Relaxed structures: F-43m LiZnP(110) on Fd-3m Si(100)

2 cells of LiZnP(110) on 3 of Si(100), with [1-10] along [011]; the film is strained by +1.2% and −4.5% in the plane and +0.5% along its normal. The learned potential PET-MAD placed the film on the substrate, for up to three pairs of terminations. DFT then relaxed up to 6 Å on each side of the interface, with the rest of the substrate held and the rest of the film rigid, and the same atoms of each slab alone.

The interface (6 H, 22 Li, 22 P, 51 Si and 22 Zn atoms), relaxed in r2SCAN+rVV10:
123
Lattice="3.8403 0 0 0 11.5209 0 0 0 60.48" pbc="T T F"
H 1.923 1.66 7.639
H 1.923 5.5 7.639
H 1.923 9.34 7.639
H 1.915 3.691 8.789
H 1.915 7.531 8.789
H 1.915 11.371 8.789
Si 1.92 2.223 9.013
Si 1.92 6.063 9.013
Si 1.92 9.904 9.013
Si 3.839 1.896 10.304
Si 3.839 5.736 10.304
Si 3.839 9.576 10.304
Si 0 3.818 11.66
Si 0 7.658 11.66
Si 0 11.498 11.66
Si 1.92 0.002 13.016
Si 1.92 3.842 13.016
Si 1.92 7.683 13.016
Si 1.92 1.92 14.371
Si 1.92 5.76 14.371
Si 1.92 9.601 14.371
Si 0 1.92 15.729
Si 0 5.76 15.729
Si 0 9.601 15.729
Si 0 0 17.086
Si 0 3.84 17.086
Si 0 7.681 17.086
Si 1.92 0 18.444
Si 1.92 3.84 18.444
Si 1.92 7.681 18.444
Si 1.92 1.92 19.802
Si 1.92 5.76 19.802
Si 1.92 9.601 19.802
Si 0 1.92 21.16
Si 0 5.76 21.16
Si 0 9.601 21.16
Si 0 0 22.517
Si 0 3.84 22.517
Si 0 7.681 22.517
Si 1.92 0 23.875
Si 1.92 3.84 23.875
Si 1.92 7.681 23.875
Si 1.92 1.92 25.233
Si 1.92 5.76 25.233
Si 1.92 9.601 25.233
Si 3.824 1.874 26.558
Si 0.015 5.775 26.604
Si 0.001 9.578 26.619
Si 0.023 3.794 27.859
Si 0.143 7.67 28.029
Si 3.692 11.515 27.965
Si 1.949 3.695 29.188
Si 1.734 0.028 29.349
Si 2.1 7.713 29.449
Si 2.022 5.608 30.489
Si 1.47 9.598 30.693
Si 1.939 1.956 30.757
Li 0.239 0.516 32.264
Zn 0.138 3.119 32.329
Li 0.15 6.379 32.33
P 2.081 4.793 32.562
Zn 0.212 9.101 32.679
P 2.221 10.503 32.686
P 0.148 1.873 34.509
Li 2.07 3.339 34.526
Zn 2.109 6.195 34.531
P 0.197 7.608 34.546
Zn 2.064 0.476 34.601
Li 2.116 9.079 34.614
Zn 0.172 3.293 36.538
P 2.097 4.747 36.543
Li 0.163 0.483 36.555
Li 0.179 6.223 36.562
Zn 0.176 9.067 36.564
P 2.09 10.518 36.572
Zn 2.094 0.417 38.575
P 0.173 1.874 38.578
Li 2.093 3.351 38.576
Zn 2.094 6.177 38.575
P 0.173 7.634 38.578
Li 2.093 9.112 38.576
Li 0.173 0.471 40.597
Zn 0.173 3.297 40.597
P 2.094 4.754 40.599
Li 0.173 6.231 40.597
Zn 0.173 9.057 40.597
P 2.094 10.515 40.599
Zn 2.094 0.417 42.618
P 0.173 1.874 42.62
Li 2.093 3.351 42.619
Zn 2.094 6.177 42.618
P 0.173 7.634 42.62
Li 2.093 9.112 42.619
Li 0.173 0.471 44.64
Zn 0.173 3.297 44.639
P 2.094 4.754 44.642
Li 0.173 6.231 44.64
Zn 0.173 9.057 44.639
P 2.094 10.515 44.642
Zn 2.094 0.417 46.66
P 0.173 1.874 46.663
Li 2.093 3.351 46.661
Zn 2.094 6.177 46.66
P 0.173 7.634 46.663
Li 2.093 9.112 46.661
Li 0.174 0.483 48.68
Zn 0.173 3.308 48.661
P 2.093 4.764 48.656
Li 0.174 6.243 48.68
Zn 0.173 9.068 48.661
P 2.093 10.524 48.656
Li 2.093 3.304 50.605
Li 2.093 9.064 50.605
Zn 2.094 0.367 50.729
P 0.173 1.838 50.725
Zn 2.094 6.127 50.729
P 0.173 7.598 50.725
Zn 0.173 3.623 52.298
Zn 0.173 9.383 52.298
P 2.092 4.77 52.738
P 2.092 10.531 52.738
Li 0.171 0.503 52.915
Li 0.171 6.263 52.915

The strained slab of F-43m LiZnP(110) alone (22 Li, 22 P and 22 Zn atoms), relaxed in r2SCAN+rVV10:
66
Lattice="3.8403 0 0 0 11.5209 0 0 0 33.6" pbc="T T F"
Li 0.165 0.496 6.459
Li 0.165 6.256 6.459
P 2.086 4.736 6.649
P 2.086 10.497 6.649
Zn 0.165 3.592 7.108
Zn 0.165 9.353 7.108
Zn 2.086 0.343 8.661
P 0.166 1.811 8.684
Zn 2.086 6.104 8.661
P 0.166 7.571 8.684
Li 2.086 3.292 8.785
Li 2.086 9.053 8.785
Li 0.166 0.457 10.727
Li 0.166 6.218 10.727
Zn 0.166 3.276 10.754
P 2.086 4.725 10.751
Zn 0.166 9.037 10.754
P 2.086 10.486 10.751
Zn 2.086 0.383 12.756
P 0.166 1.84 12.758
Li 2.085 3.317 12.757
Zn 2.086 6.143 12.756
P 0.166 7.6 12.758
Li 2.085 9.078 12.757
Li 0.165 0.437 14.778
Zn 0.166 3.263 14.777
P 2.086 4.72 14.78
Li 0.165 6.197 14.778
Zn 0.166 9.023 14.777
P 2.086 10.481 14.78
Zn 2.086 0.383 16.799
P 0.166 1.84 16.801
Li 2.085 3.317 16.799
Zn 2.086 6.143 16.799
P 0.166 7.6 16.801
Li 2.085 9.078 16.799
Li 0.165 0.437 18.821
Zn 0.166 3.263 18.82
P 2.086 4.72 18.822
Li 0.165 6.197 18.821
Zn 0.166 9.023 18.82
P 2.086 10.481 18.822
Zn 2.086 0.383 20.841
P 0.166 1.84 20.844
Li 2.085 3.317 20.842
Zn 2.086 6.143 20.841
P 0.166 7.6 20.844
Li 2.085 9.078 20.842
Zn 0.165 3.274 22.841
P 2.086 4.73 22.837
Zn 0.165 9.034 22.841
P 2.086 10.49 22.837
Li 0.166 0.449 22.86
Li 0.166 6.209 22.86
Li 2.086 3.27 24.786
Li 2.086 9.03 24.786
Zn 2.086 0.333 24.909
P 0.166 1.804 24.905
Zn 2.086 6.093 24.909
P 0.166 7.564 24.905
Zn 0.165 3.589 26.479
Zn 0.165 9.35 26.479
P 2.084 4.736 26.919
P 2.084 10.497 26.919
Li 0.164 0.469 27.095
Li 0.164 6.229 27.095
